Relaxed point defects in Bi12SnO20 (I23)

Each is one defect in a periodic cell, named by the atoms that it adds and removes. Nearby atoms may have rearranged, and its site needn't be the most stable one. Unless it was free, the lattice is the bulk crystal's, which may come from another functional.

O in place of one Sn atom (Bi24O41Sn, charge -6), loosely relaxed in r2SCAN:
66
Lattice="0 0 -10.2597 0 10.2597 0 10.2597 0 0" pbc="T T T"
Bi 8.334 3.3 -10.175
O 3.807 7.572 -10.246
Bi 1.638 2.813 -10.038
O 2.542 5.119 -9.086
O 0.877 1.015 -8.995
O 7.748 5.173 -8.878
O 1.479 8.49 -8.827
Bi 2.76 10.21 -8.594
Bi 5.004 6.903 -8.505
Bi 6.817 0.027 -8.429
O 8.25 1.808 -8.415
Bi 4.766 3.192 -8.415
O 8.425 8.459 -8.441
O 2.674 2.58 -7.976
O 5.158 8.826 -7.756
O 10.123 3.681 -7.7
O 5.174 1.306 -7.617
O 0.03 6.377 -7.604
Bi 9.973 1.683 -7.051
Bi 1.892 5.03 -7.107
Bi 10.21 8.403 -7.131
O 3.292 6.866 -7.037
Bi 8.425 5.029 -6.927
O 6.574 3.666 -6.548
O 2.418 10.053 -6.541
O 7.51 0.055 -6.438
O 6.416 6.389 -6.283
O 3.909 4.074 -6.203
Bi 3.366 8.29 -5.366
Bi 3.177 1.81 -5.266
Sn 5.378 5.002 -5.277
Bi 6.8 1.831 -5.189
O 1.221 2.478 -5.239
O 8.912 7.765 -5.228
O 8.77 2.489 -5.121
O 1.429 7.624 -4.998
Bi 6.94 8.397 -4.982
O 4.223 6.243 -4.157
O 2.7 0.079 -3.895
O 6.283 3.989 -3.804
O 7.652 10.192 -3.775
Bi 1.956 4.942 -3.498
O 3.258 3.178 -3.419
Bi 8.486 5.224 -3.296
Bi 0.134 8.472 -3.263
Bi 10.25 1.757 -3.178
O 7.097 6.988 -3.248
O 0.173 3.8 -2.711
O 10.212 6.473 -2.673
O 5.268 1.354 -2.566
O 5.06 8.836 -2.618
Bi 5.275 6.879 -1.955
O 1.927 8.393 -1.952
Bi 4.917 3.293 -1.869
Bi 3.28 10.206 -1.896
Bi 7.151 0.081 -1.755
O 8.459 1.848 -1.812
O 1.474 1.407 -1.576
O 2.731 5.334 -1.623
O 8.87 8.851 -1.459
O 7.833 5.084 -1.341
O 3.701 2.396 -0.162
Bi 1.826 6.873 -0.216
O 6.483 7.613 -0.146
O 6.342 2.728 -0.013
Bi 8.53 7.195 -0.003

Bi in place of one Sn atom (Bi49O80Sn3, charge -1), relaxed in r2SCAN:
132
Lattice="-10.2597 -10.2597 0 -10.2597 0 -10.2597 0 -10.2597 -10.2597" pbc="T T T"
O -18.674 -18.674 -18.675
O -12.1 -12.098 -18.683
Bi -10.35 -12.067 -17.256
Bi -10.168 -8.451 -17.255
O -7.64 -10.371 -16.735
O -12.879 -10.147 -16.734
O -16.526 -16.528 -16.529
O -14.249 -14.251 -16.529
O -11.617 -12.791 -15.505
O -8.9 -7.725 -15.5
Sn -15.388 -15.39 -15.391
O -8.881 -12.798 -15.276
O -11.637 -7.719 -15.273
Bi -13.572 -12.106 -15.244
Bi -6.946 -8.413 -15.244
O -14.249 -16.527 -14.253
O -16.525 -14.252 -14.253
O -12.851 -10.368 -14.025
O -7.664 -10.154 -14.026
Bi -12.104 -15.245 -13.573
Bi -10.112 -12.072 -13.554
Bi -10.406 -8.449 -13.553
Bi -8.414 -5.278 -13.573
O -13.444 -13.449 -13.449
O -7.071 -7.073 -13.446
O -10.147 -16.736 -12.877
O -10.364 -14.025 -12.854
O -10.153 -6.496 -12.852
O -10.369 -3.787 -12.88
O -15.499 -11.621 -12.796
O -5.246 -11.639 -12.803
O -15.27 -8.883 -12.801
O -5.013 -8.903 -12.791
O -8.323 -12.197 -12.197
O -12.194 -8.325 -12.196
O -12.095 -18.684 -12.097
Bi -15.242 -13.574 -12.109
O -18.675 -12.106 -12.106
Bi -17.254 -10.354 -12.068
Bi -6.966 -10.41 -12.072
Bi -3.265 -10.172 -12.07
Bi -13.551 -10.113 -12.072
Bi -5.273 -6.948 -12.105
O -12.792 -15.504 -11.621
O -7.717 -15.272 -11.639
O -12.802 -5.249 -11.64
O -7.727 -5.016 -11.62
O -11.397 -11.4 -11.4
O -9.117 -9.121 -11.4
Bi -8.448 -13.553 -10.408
O -14.026 -12.856 -10.367
O -3.786 -12.881 -10.374
O -6.49 -7.664 -10.364
O -16.729 -7.639 -10.369
Bi -12.069 -6.967 -10.408
Bi -8.452 -3.266 -10.354
Bi -12.065 -17.254 -10.349
Sn -10.257 -10.26 -10.261
Bi -8.448 -17.254 -10.168
O -16.734 -12.879 -10.151
O -6.493 -12.856 -10.156
O -14.023 -7.665 -10.155
Bi -12.067 -3.266 -10.172
Bi -12.071 -13.553 -10.113
O -3.783 -7.639 -10.148
Bi -8.446 -6.968 -10.112
O -9.118 -11.398 -9.122
O -11.395 -9.121 -9.122
O -1.296 -8.957 -8.955
O -8.964 -1.289 -8.968
O -7.724 -15.503 -8.901
O -12.8 -15.274 -8.882
O -7.717 -5.248 -8.882
O -12.794 -5.019 -8.9
Bi -3.266 -10.347 -8.451
Bi -17.253 -10.166 -8.451
Bi -5.274 -13.571 -8.416
Bi -13.552 -10.407 -8.448
Bi -6.965 -10.112 -8.448
Bi -15.241 -6.946 -8.413
Bi -4.99 -6.922 -8.413
Bi -5.269 -3.336 -8.415
O -12.195 -12.195 -8.326
O -8.323 -8.325 -8.325
O -10.151 -14.027 -7.667
O -15.272 -11.638 -7.719
O -5.015 -11.618 -7.727
O -15.5 -8.899 -7.724
O -5.245 -8.88 -7.717
O -10.365 -6.493 -7.666
O -10.37 -16.733 -7.639
O -10.146 -3.785 -7.643
O -7.071 -13.446 -7.075
O -13.444 -7.075 -7.073
Bi -10.405 -12.073 -6.968
Bi -10.111 -8.448 -6.968
O -3.219 -7.04 -7.039
O -7.041 -3.217 -7.043
Bi -8.411 -15.243 -6.947
Bi -12.105 -5.277 -6.948
Bi -1.845 -5.27 -6.924
Bi -8.411 -4.989 -6.925
O -7.664 -10.366 -6.495
O -12.853 -10.154 -6.495
O -6.267 -6.267 -6.269
O -3.991 -3.992 -6.269
Bi -6.945 -12.106 -5.277
Bi -13.573 -8.415 -5.277
Bi -3.336 -8.413 -5.269
Bi -6.922 -1.845 -5.271
O -11.635 -12.803 -5.248
O -8.882 -7.72 -5.246
Sn -5.129 -5.13 -5.132
O -8.9 -12.793 -5.022
Bi -6.923 -8.414 -4.991
O -11.618 -7.731 -5.016
Bi -3.335 -1.85 -4.992
O -3.992 -6.267 -3.994
O -6.266 -3.993 -3.995
O -12.877 -10.375 -3.786
O -7.639 -10.149 -3.786
Bi -10.17 -12.07 -3.267
Bi -10.347 -8.452 -3.267
Bi -8.412 -5.27 -3.336
Bi -1.845 -4.992 -3.337
O -7.039 -7.04 -3.22
O -3.219 -3.222 -3.222
Bi -5.266 -6.925 -1.846
Bi -4.991 -3.338 -1.849
O -8.95 -8.961 -1.3
O -1.3 -1.311 -1.305
Bi -10.264 -10.257 -0.005
